Relaxed structures: I4/mmm Ca4P2O(001) on Fm-3m CaF2(111)

3 cells of Ca4P2O(001) on 5 of CaF2(111), with [1-10] along [1-21]; the film is strained by +4.8% and +0.9% in the plane and −1.1% along its normal. The learned potential PET-MAD placed the film on the substrate, for up to three pairs of terminations. DFT then relaxed up to 6 Å on each side of the interface, with the rest of the substrate held and the rest of the film rigid, and the same atoms of each slab alone.

The interface (66 Ca, 60 F, 9 O and 18 P atoms), relaxed in r2SCAN+rVV10:
153
Lattice="0 6.6465 0 -9.5934 -3.3233 0 0 0 53.76" pbc="T T F"
F -9.589 -3.321 7.139
F -7.67 0.002 7.139
F -3.833 0.002 7.139
F -5.752 3.325 7.139
F -1.914 3.325 7.139
Ca -7.673 -2.217 7.948
Ca -9.591 1.106 7.948
Ca -5.754 1.106 7.948
Ca -1.917 1.106 7.948
Ca -3.835 4.429 7.948
F -9.589 -1.108 8.739
F -5.752 -1.108 8.739
F -7.67 2.216 8.739
F -3.833 2.216 8.739
F -1.914 5.539 8.739
F -7.674 -2.216 10.281
F -5.756 1.107 10.281
F -1.918 1.107 10.281
F -3.837 4.43 10.281
F 0 4.43 10.281
Ca -5.76 -1.108 11.065
Ca -7.678 2.215 11.065
Ca -3.841 2.215 11.065
Ca -0.004 2.215 11.065
Ca -1.922 5.538 11.065
F -7.675 -0.002 11.854
F -3.837 -0.002 11.854
F -5.756 3.322 11.854
F -1.919 3.322 11.854
F 0 6.645 11.854
F -5.756 -1.108 13.425
F -7.675 2.215 13.425
F -3.837 2.216 13.425
F 0 2.215 13.425
F -1.919 5.539 13.425
Ca -7.675 0 14.208
Ca -3.837 0 14.208
Ca 0 0 14.208
Ca -5.756 3.323 14.208
Ca -1.919 3.323 14.208
F -7.675 -2.216 14.991
F -5.756 1.108 14.991
F -1.919 1.108 14.991
F -3.837 4.431 14.991
F 0 4.431 14.991
F -7.675 0 16.558
F -3.837 0 16.558
F 0 0 16.558
F -5.756 3.323 16.558
F -1.919 3.323 16.558
Ca -7.675 -2.216 17.341
Ca -5.756 1.108 17.341
Ca -1.919 1.108 17.341
Ca -3.837 4.431 17.341
Ca 0 4.431 17.341
F -5.756 -1.108 18.125
F -7.675 2.215 18.125
F -3.837 2.216 18.125
F 0 2.215 18.125
F -1.919 5.539 18.125
F -7.671 -2.216 19.684
F -9.561 1.116 19.706
F -5.761 1.107 19.684
F -1.918 1.074 19.695
F -3.869 4.439 19.704
Ca -1.919 5.543 20.399
Ca -9.527 -1.107 20.472
Ca -5.788 -1.125 20.529
Ca -7.643 2.2 20.532
Ca -3.905 2.216 20.471
F -1.919 3.258 21.101
F -7.604 0.024 21.319
F -3.899 0.003 21.285
F -9.532 3.328 21.29
F -5.824 3.348 21.315
F -1.92 5.455 22.622
F -9.453 -1.01 22.829
F -3.978 2.307 22.827
F -5.769 -1.18 23.101
F -7.663 2.141 23.102
Ca -1.919 3.248 23.318
Ca -3.758 -0.057 23.564
Ca -0.079 6.586 23.57
F -1.917 1.111 23.873
Ca -7.737 0.023 23.983
Ca -5.68 3.35 23.996
F -3.386 4.46 24.548
F -7.884 -2.298 24.629
F -5.543 1.026 24.631
F -0.472 4.467 24.561
Ca -1.928 4.391 26.488
Ca -8.176 -2.558 26.84
Ca -5.252 0.744 26.841
P -8.206 0.596 27.176
P -1.923 0.569 27.162
P -5.222 3.928 27.176
Ca -3.515 -0.992 29.231
Ca -3.493 2.349 29.152
Ca -0.348 2.347 29.153
O -1.919 4.009 29.233
Ca -0.321 5.652 29.223
O -8.322 -2.644 29.254
Ca -6.715 -0.984 29.304
O -5.11 0.679 29.255
Ca -6.717 2.339 29.297
P -8.315 0.678 31.221
P -1.919 0.678 31.221
P -5.117 4.001 31.221
Ca -8.315 -2.645 31.786
Ca -5.117 0.678 31.786
Ca -1.92 4.001 31.786
Ca -8.315 0.679 34.071
Ca -1.92 0.679 34.071
Ca -5.118 4.002 34.071
P -8.317 -2.646 34.636
P -5.119 0.677 34.636
P -1.921 4 34.636
Ca -6.717 -0.983 36.637
Ca -3.518 -0.984 36.638
O -8.315 0.68 36.637
O -1.92 0.68 36.637
Ca -6.715 2.34 36.638
Ca -3.519 2.34 36.637
Ca -0.32 2.34 36.638
O -5.117 4.003 36.637
Ca -0.321 5.663 36.637
P -8.315 -2.646 38.639
P -5.117 0.678 38.639
P -1.919 4.001 38.639
Ca -8.315 0.678 39.204
Ca -1.92 0.678 39.204
Ca -5.117 4.001 39.204
Ca -8.315 -2.644 41.489
Ca -5.118 0.679 41.489
Ca -1.92 4.002 41.489
P -8.317 0.677 42.054
P -1.921 0.677 42.054
P -5.119 4 42.054
O -8.315 -2.647 44.116
Ca -6.715 -0.986 44.072
Ca -3.519 -0.985 44.073
O -5.117 0.677 44.116
Ca -6.717 2.339 44.073
Ca -3.517 2.337 44.072
Ca -0.322 2.339 44.073
O -1.92 4 44.116
Ca -0.319 5.66 44.072
P -8.319 0.668 46.093
P -1.923 0.668 46.093
P -5.121 3.992 46.093
Ca -8.315 -2.637 46.531
Ca -5.117 0.686 46.531
Ca -1.919 4.01 46.531

The strained slab of I4/mmm Ca4P2O(001) alone (36 Ca, 9 O and 18 P atoms), relaxed in r2SCAN+rVV10:
63
Lattice="0 6.6465 0 -9.5934 -3.3233 0 0 0 33.6" pbc="T T F"
Ca -8.317 -2.64 6.909
Ca -5.124 0.432 6.902
Ca -1.907 4.162 6.906
P -1.916 0.544 7.347
P -8.315 0.612 7.343
P -5.12 4.041 7.347
O -8.314 -2.686 9.322
O -5.114 0.637 9.322
Ca -6.696 2.304 9.328
Ca -3.517 2.296 9.302
Ca -0.342 2.286 9.345
O -1.919 3.96 9.329
Ca -6.729 -1.016 9.405
Ca -3.515 -1.026 9.427
Ca -0.295 5.608 9.395
P -8.314 0.638 11.389
P -1.918 0.638 11.389
P -5.116 3.961 11.389
Ca -8.315 -2.685 11.954
Ca -5.117 0.638 11.954
Ca -1.919 3.961 11.954
Ca -8.315 0.639 14.239
Ca -1.919 0.639 14.239
Ca -5.117 3.962 14.239
P -8.316 -2.686 14.804
P -5.118 0.638 14.804
P -1.921 3.961 14.804
Ca -6.716 -1.023 16.805
Ca -3.517 -1.023 16.806
O -8.315 0.64 16.805
O -1.919 0.64 16.805
Ca -6.714 2.3 16.806
Ca -3.518 2.3 16.805
Ca -0.319 2.3 16.806
O -5.117 3.963 16.805
Ca -0.321 5.623 16.805
P -8.314 -2.685 18.807
P -5.116 0.638 18.807
P -1.918 3.961 18.807
Ca -8.315 0.638 19.372
Ca -1.919 0.638 19.372
Ca -5.117 3.961 19.372
Ca -8.315 -2.684 21.657
Ca -5.117 0.639 21.657
Ca -1.919 3.962 21.657
P -8.316 0.638 22.222
P -1.921 0.637 22.222
P -5.118 3.961 22.222
Ca -6.714 -1.026 24.24
Ca -3.519 -1.024 24.24
Ca -6.716 2.299 24.24
Ca -3.516 2.297 24.24
Ca -0.321 2.299 24.24
Ca -0.319 5.621 24.24
O -8.315 -2.686 24.284
O -5.117 0.637 24.284
O -1.919 3.96 24.284
P -8.318 0.629 26.26
P -1.922 0.629 26.26
P -5.12 3.952 26.26
Ca -8.314 -2.677 26.698
Ca -5.116 0.647 26.698
Ca -1.918 3.97 26.698
